Relaxed structures: P63/mcm Zr5Al3C(10-10) on P63/mmc MoSe2(0001)

2 cells of Zr5Al3C(10-10) on 10 of MoSe2(0001), with [0001] along [1-100]; the film is strained by +2.1% and −0.3% in the plane and −0.6% along its normal. The learned potential PET-MAD placed the film on the substrate, for up to three pairs of terminations. DFT then relaxed up to 6 Å on each side of the interface, with the rest of the substrate held and the rest of the film rigid, and the same atoms of each slab alone.

The interface (24 Al, 8 C, 40 Mo, 80 Se and 40 Zr atoms), relaxed in r2SCAN+rVV10:
192
Lattice="0 5.733 0 -16.5498 0 0 0 0 51.2" pbc="T T F"
Se -14.89 0.955 6.705
Se -11.58 0.955 6.705
Se -8.27 0.955 6.705
Se -4.96 0.955 6.705
Se -1.65 0.955 6.705
Se -16.545 3.822 6.705
Se -13.235 3.822 6.705
Se -9.925 3.822 6.705
Se -6.615 3.822 6.705
Se -3.305 3.822 6.705
Mo -16.547 1.91 8.359
Mo -13.237 1.91 8.359
Mo -9.927 1.91 8.359
Mo -6.617 1.91 8.359
Mo -3.307 1.91 8.359
Mo -14.892 4.777 8.359
Mo -11.582 4.777 8.359
Mo -8.272 4.777 8.359
Mo -4.962 4.777 8.359
Mo -1.652 4.777 8.359
Se -14.892 0.954 10.008
Se -11.582 0.954 10.008
Se -8.273 0.954 10.008
Se -4.963 0.954 10.008
Se -1.653 0.954 10.008
Se -16.547 3.821 10.008
Se -13.237 3.821 10.008
Se -9.928 3.821 10.008
Se -6.617 3.821 10.008
Se -3.308 3.821 10.008
Se -13.24 1.911 13.293
Se -9.93 1.911 13.293
Se -6.62 1.911 13.293
Se -3.31 1.911 13.293
Se 0 1.911 13.293
Se -14.895 4.777 13.293
Se -11.585 4.777 13.293
Se -8.275 4.777 13.293
Se -4.965 4.777 13.293
Se -1.655 4.777 13.293
Mo -14.895 0.956 14.952
Mo -11.585 0.956 14.952
Mo -8.275 0.956 14.952
Mo -4.965 0.956 14.952
Mo -1.655 0.956 14.952
Mo -13.24 3.822 14.952
Mo -9.93 3.822 14.952
Mo -6.62 3.822 14.952
Mo -3.31 3.822 14.952
Mo 0 3.822 14.952
Se -13.24 1.911 16.612
Se -9.93 1.911 16.612
Se -6.62 1.911 16.612
Se -3.31 1.911 16.612
Se 0 1.911 16.612
Se -14.895 4.777 16.612
Se -11.585 4.777 16.612
Se -8.275 4.777 16.612
Se -4.965 4.777 16.612
Se -1.655 4.777 16.612
Se -14.895 0.956 19.856
Se -11.585 0.956 19.856
Se -8.275 0.956 19.856
Se -4.965 0.956 19.856
Se -1.655 0.956 19.856
Se -13.24 3.822 19.856
Se -9.93 3.822 19.856
Se -6.62 3.822 19.856
Se -3.31 3.822 19.856
Se 0 3.822 19.856
Mo -13.24 1.911 21.515
Mo -9.93 1.911 21.515
Mo -6.62 1.911 21.515
Mo -3.31 1.911 21.515
Mo 0 1.911 21.515
Mo -14.895 4.777 21.515
Mo -11.585 4.777 21.515
Mo -8.275 4.777 21.515
Mo -4.965 4.777 21.515
Mo -1.655 4.777 21.515
Se -14.895 0.956 23.174
Se -11.585 0.956 23.174
Se -8.275 0.956 23.174
Se -4.965 0.956 23.174
Se -1.655 0.956 23.174
Se -13.24 3.822 23.174
Se -9.93 3.822 23.174
Se -6.62 3.822 23.174
Se -3.31 3.822 23.174
Se 0 3.822 23.174
Se -9.922 1.845 26.337
Se -11.568 4.712 26.342
Se -4.98 4.692 26.34
Se -16.487 1.824 26.364
Se -13.237 1.81 26.432
Se -3.291 1.841 26.364
Se -6.61 1.855 26.381
Se -14.866 4.725 26.407
Se -8.254 4.677 26.403
Se -1.619 4.705 26.373
Mo -4.975 0.835 27.997
Mo -11.505 0.855 28.029
Mo -8.291 0.903 27.995
Mo -1.583 0.911 28.006
Mo -16.494 3.701 28.018
Mo -9.971 3.727 28.022
Mo -13.186 3.776 28.017
Mo -3.343 3.78 27.999
Mo -14.928 0.881 28.105
Mo -6.555 3.756 28.068
Se -3.317 1.846 29.59
Se -1.614 4.712 29.608
Se -13.166 1.841 29.682
Se -6.628 1.772 29.735
Se -9.891 1.852 29.741
Se -8.298 4.707 29.66
Se -14.843 4.619 29.784
Se -11.569 4.718 29.752
Se -4.922 4.732 29.835
Se -0.023 1.866 29.863
Al -3.997 2.322 31.918
Al -12.343 2.404 31.938
Al -9.046 5.247 31.936
Al -0.839 5.183 31.92
Zr -14.878 0.93 31.952
Zr -6.516 3.778 31.995
Zr -6.494 0.952 32.305
Zr -14.886 3.835 32.395
Zr -9.747 2.268 33.03
Zr -11.636 5.147 33.036
Zr -1.462 2.327 33.167
Zr -3.368 5.199 33.17
C -10.683 0.89 34.63
Al -15.596 2.126 34.613
Zr -12.549 2.33 34.649
Al -7.33 2.356 34.595
C -10.694 3.758 34.626
Al -5.788 5.121 34.597
Zr -8.825 5.154 34.649
Al -14.051 5.364 34.612
C -2.412 0.853 34.693
Zr -4.271 2.297 34.68
C -2.423 3.718 34.693
Zr -0.565 5.134 34.682
Zr -9.77 2.306 36.218
Zr -11.61 5.196 36.219
Zr -1.476 2.279 36.281
Zr -3.357 5.17 36.279
Zr -14.827 3.74 36.941
Zr -6.552 3.74 36.941
Zr -14.829 0.87 37.11
Zr -6.554 0.87 37.11
Al -12.361 2.367 37.524
Al -4.086 2.367 37.524
Al -9.026 5.104 37.526
Al -0.751 5.104 37.526
Al -16.495 2.369 38.917
Al -8.22 2.369 38.917
Al -13.161 5.106 38.914
Al -4.886 5.106 38.914
Zr -10.69 0.874 39.33
Zr -2.415 0.874 39.33
Zr -10.692 3.739 39.499
Zr -2.417 3.739 39.499
Zr -13.906 2.293 40.177
Zr -5.631 2.293 40.177
Zr -15.751 5.181 40.176
Zr -7.476 5.181 40.176
C -14.83 0.872 41.762
C -6.555 0.872 41.762
Al -11.491 2.156 41.775
Al -3.216 2.156 41.775
Zr -8.412 2.324 41.785
Zr -0.137 2.324 41.785
C -14.831 3.737 41.755
C -6.556 3.737 41.755
Zr -12.977 5.149 41.783
Zr -4.703 5.149 41.783
Al -9.895 5.319 41.776
Al -1.62 5.319 41.776
Zr -13.898 2.298 43.32
Zr -5.623 2.298 43.32
Zr -15.758 5.181 43.32
Zr -7.483 5.181 43.32
Zr -10.69 3.737 43.978
Zr -2.416 3.737 43.978
Zr -10.69 0.875 44.217
Zr -2.415 0.875 44.217
Al -16.495 2.37 44.642
Al -8.22 2.37 44.642
Al -13.16 5.114 44.641
Al -4.886 5.114 44.641

The strained slab of P63/mcm Zr5Al3C(10-10) alone (24 Al, 8 C and 40 Zr atoms), relaxed in r2SCAN+rVV10:
72
Lattice="0 5.733 0 -16.5498 0 0 0 0 25.92" pbc="T T F"
Al -12.347 2.254 6.509
Al -4.071 2.254 6.509
Al -8.974 4.976 6.509
Al -0.698 4.977 6.508
Zr -14.799 0.751 6.876
Zr -6.524 0.751 6.876
Zr -14.796 3.617 7.195
Zr -6.521 3.617 7.194
Zr -9.736 2.176 7.828
Zr -1.461 2.176 7.828
Zr -11.582 5.059 7.828
Zr -3.307 5.059 7.828
C -10.659 0.751 9.378
C -2.385 0.751 9.378
Al -15.605 2.023 9.387
Al -7.33 2.022 9.387
Zr -12.506 2.223 9.392
Zr -4.232 2.223 9.391
C -10.66 3.617 9.383
C -2.385 3.618 9.384
Zr -8.812 5.012 9.391
Zr -0.537 5.012 9.392
Al -13.989 5.213 9.386
Al -5.714 5.214 9.386
Zr -9.744 2.163 10.992
Zr -1.469 2.163 10.992
Zr -11.576 5.072 10.992
Zr -3.301 5.072 10.992
Zr -14.795 3.62 11.682
Zr -6.52 3.62 11.682
Zr -14.797 0.75 11.851
Zr -6.522 0.75 11.851
Al -12.329 2.247 12.265
Al -4.054 2.247 12.265
Al -8.994 4.984 12.267
Al -0.719 4.984 12.267
Al -16.463 2.249 13.658
Al -8.188 2.249 13.658
Al -13.129 4.986 13.655
Al -4.854 4.986 13.655
Zr -10.658 0.754 14.071
Zr -2.383 0.754 14.071
Zr -10.66 3.619 14.239
Zr -2.385 3.619 14.239
Zr -13.874 2.173 14.918
Zr -5.599 2.173 14.918
Zr -15.718 5.061 14.917
Zr -7.443 5.061 14.917
C -14.798 0.752 16.503
C -6.523 0.752 16.503
Al -11.459 2.036 16.516
Al -3.184 2.036 16.516
Zr -8.38 2.204 16.526
Zr -0.105 2.204 16.526
C -14.799 3.618 16.496
C -6.524 3.618 16.496
Zr -12.945 5.029 16.524
Zr -4.67 5.029 16.524
Al -9.863 5.199 16.517
Al -1.588 5.199 16.517
Zr -13.866 2.178 18.061
Zr -5.591 2.178 18.061
Zr -15.726 5.061 18.061
Zr -7.451 5.061 18.061
Zr -10.658 3.617 18.719
Zr -2.383 3.617 18.719
Zr -10.658 0.755 18.957
Zr -2.383 0.755 18.957
Al -16.463 2.25 19.383
Al -8.188 2.25 19.383
Al -13.128 4.994 19.382
Al -4.853 4.994 19.382
